Relaxed crystal structures

PbO (P-43m), relaxed in r2SCAN+rVV10:
{"group": "P-43m", "cell": {"a": 5.302}, "sites": [["Pb", "4e", 0.236, 0.236, 0.236], ["O", "4e", 0.7994, 0.7994, 0.7994]]}
